Relaxed crystal structures

CaNH (I4mm), relaxed in r2SCAN+rVV10:
{"group": "I4mm", "cell": {"a": 3.51, "c": 5.636}, "sites": [["Ca", "2a", 0, 0, 0], ["N", "2a", 0, 0, 0.4063], ["H", "2a", 0, 0, 0.5889]]}

TiNF (I41md), relaxed in r2SCAN+rVV10:
{"group": "I4_1md", "cell": {"a": 3.864, "c": 9.861}, "sites": [["Ti", "4a", 0, 0, 0], ["N", "4a", 0, 0, 0.1814], ["F", "4a", 0, 0, 0.7396]]}

LiCaN (F-43m), relaxed in r2SCAN+rVV10:
{"group": "F-43m", "cell": {"a": 5.499}, "sites": [["Ca", "4a", 0, 0, 0], ["Li", "4b", 0.5, 0.5, 0.5], ["N", "4c", 0.25, 0.25, 0.25]]}

LiSrN (R3m), relaxed in r2SCAN+rVV10:
{"group": "R3m", "cell": {"a": 3.869, "c": 11.509}, "sites": [["Sr", "3a", 0, 0, 0], ["N", "3a", 0, 0, 0.2291], ["Li", "3a", 0, 0, 0.5163]]}

CeNCl (P4/nmm), relaxed in r2SCAN+rVV10:
{"group": "P4/nmm", "origin": 1, "cell": {"a": 3.937, "c": 6.902}, "sites": [["Ce", "2c", 0, 0.5, 0.1664], ["N", "2a", 0, 0, 0], ["Cl", "2c", 0, 0.5, 0.6277]]}

PaON (F-43m), relaxed in r2SCAN:
{"group": "F-43m", "cell": {"a": 5.4}, "sites": [["N", "4a", 0, 0, 0], ["O", "4b", 0.5, 0.5, 0.5], ["Pa", "4c", 0.25, 0.25, 0.25]]}

PaON (P4/nmm), relaxed in r2SCAN+rVV10:
{"group": "P4/nmm", "origin": 1, "cell": {"a": 3.811, "c": 5.41}, "sites": [["Pa", "2c", 0, 0.5, 0.2364], ["N", "2a", 0, 0, 0], ["O", "2b", 0, 0, 0.5]]}

CeNF (P4/nmm), relaxed in r2SCAN+rVV10:
{"group": "P4/nmm", "origin": 1, "cell": {"a": 3.909, "c": 5.683}, "sites": [["Ce", "2c", 0, 0.5, 0.2069], ["N", "2a", 0, 0, 0], ["F", "2b", 0, 0, 0.5]]}

CeNH (P4/nmm), relaxed in r2SCAN+rVV10:
{"group": "P4/nmm", "origin": 1, "cell": {"a": 3.955, "c": 5.437}, "sites": [["Ce", "2c", 0, 0.5, 0.2087], ["N", "2a", 0, 0, 0], ["H", "2b", 0, 0, 0.5]]}

CeNF (F-43m), relaxed in r2SCAN:
{"group": "F-43m", "cell": {"a": 5.539}, "sites": [["N", "4a", 0, 0, 0], ["F", "4b", 0.5, 0.5, 0.5], ["Ce", "4c", 0.25, 0.25, 0.25]]}

CeNF (R-3m), relaxed in r2SCAN+rVV10:
{"group": "R-3m", "cell": {"a": 3.876, "c": 19.731}, "sites": [["Ce", "6c", 0, 0, 0.2393], ["N", "6c", 0, 0, 0.1239], ["F", "6c", 0, 0, 0.3692]]}
